Relaxed surfaces of BaTiN2 (P4/nmm)

Miller indices refer to the conventional cell with roughly a = 4.0 Å, c = 8.1 Å. A slab's termination, or an adsorbate's site, needn't be the most stable one. Unless it was free, the lattice is the bulk crystal's, which may come from another functional.

A (001) slab with CO added as an adsorbate (Ba4CN8OTi4), relaxed in RPBE with the first 10 atoms held:
18
Lattice="4.0257 4.0257 0 -4.0257 4.0257 0 0 0 21.2001" pbc="T T F"
Ba -1.006 3.019 6.627
Ba 3.019 3.019 6.627
N 1.006 1.006 6.877
N 1.006 5.032 6.877
Ti 1.006 1.006 8.7
Ti 1.006 5.032 8.7
N -1.006 1.006 9.35
N -3.019 3.019 9.35
N 1.006 3.019 9.35
N -1.006 5.032 9.35
Ti -1.007 3.013 9.95
Ti -1.007 7.039 10.033
N -1.007 7.037 11.825
N -1.007 3.002 11.856
Ba 0.997 1.01 12.374
Ba 1.012 5.038 12.372
C -1.005 3.167 13.222
O -1.009 2.091 13.959

A (001) slab with CO added as an adsorbate (Ba4CN8OTi4), relaxed in RPBE with the first 10 atoms held:
18
Lattice="4.0257 4.0257 0 -4.0257 4.0257 0 0 0 21.2001" pbc="T T F"
Ba -1.006 3.019 6.627
Ba 3.019 3.019 6.627
N 1.006 1.006 6.877
N 1.006 5.032 6.877
Ti 1.006 1.006 8.7
Ti 1.006 5.032 8.7
N -1.006 1.006 9.35
N -3.019 3.019 9.35
N 1.006 3.019 9.35
N -1.006 5.032 9.35
Ti -1.006 3.019 10.001
Ti 3.019 3.019 10.001
N -1.006 3.019 11.821
N 3.02 3.02 11.821
Ba 1.005 1.006 12.136
Ba 1.006 5.031 12.104
C -2.991 5.029 15.571
O -2.968 5.027 16.716

A (001) slab with H2O added as an adsorbate (Ba4H2N8OTi4), relaxed in RPBE with the first 10 atoms held:
19
Lattice="4.0257 4.0257 0 -4.0257 4.0257 0 0 0 21.2001" pbc="T T F"
Ba -1.006 3.019 6.627
Ba 3.019 3.019 6.627
N 1.006 1.006 6.877
N 1.006 5.032 6.877
Ti 1.006 1.006 8.7
Ti 1.006 5.032 8.7
N -1.006 1.006 9.35
N -3.019 3.019 9.35
N 1.006 3.019 9.35
N -1.006 5.032 9.35
Ti -1.007 3.047 10.002
Ti -1.007 7.016 10.002
N -1.007 3.067 11.83
N -1.007 6.996 11.83
Ba 0.897 1.006 12.076
Ba 1.114 5.032 12.076
H -1.007 4.215 13.498
H -1.006 5.818 13.52
O -1.006 5.01 14.117

A (001) slab with H2O added as an adsorbate (Ba4H2N8OTi4), relaxed in RPBE with the first 10 atoms held:
19
Lattice="4.0257 4.0257 0 -4.0257 4.0257 0 0 0 21.2001" pbc="T T F"
Ba -1.006 3.019 6.627
Ba 3.019 3.019 6.627
N 1.006 1.006 6.877
N 1.006 5.032 6.877
Ti 1.006 1.006 8.7
Ti 1.006 5.032 8.7
N -1.006 1.006 9.35
N -3.019 3.019 9.35
N 1.006 3.019 9.35
N -1.006 5.032 9.35
Ti -1.005 3.02 10.001
Ti 3.02 3.02 10
N -1.004 3.019 11.82
N 3.018 3.02 11.82
Ba 1.009 5.034 12.096
Ba 1.009 1.009 12.169
O -2.973 4.625 15.282
H -2.205 4.121 15.607
H -3.739 4.151 15.653
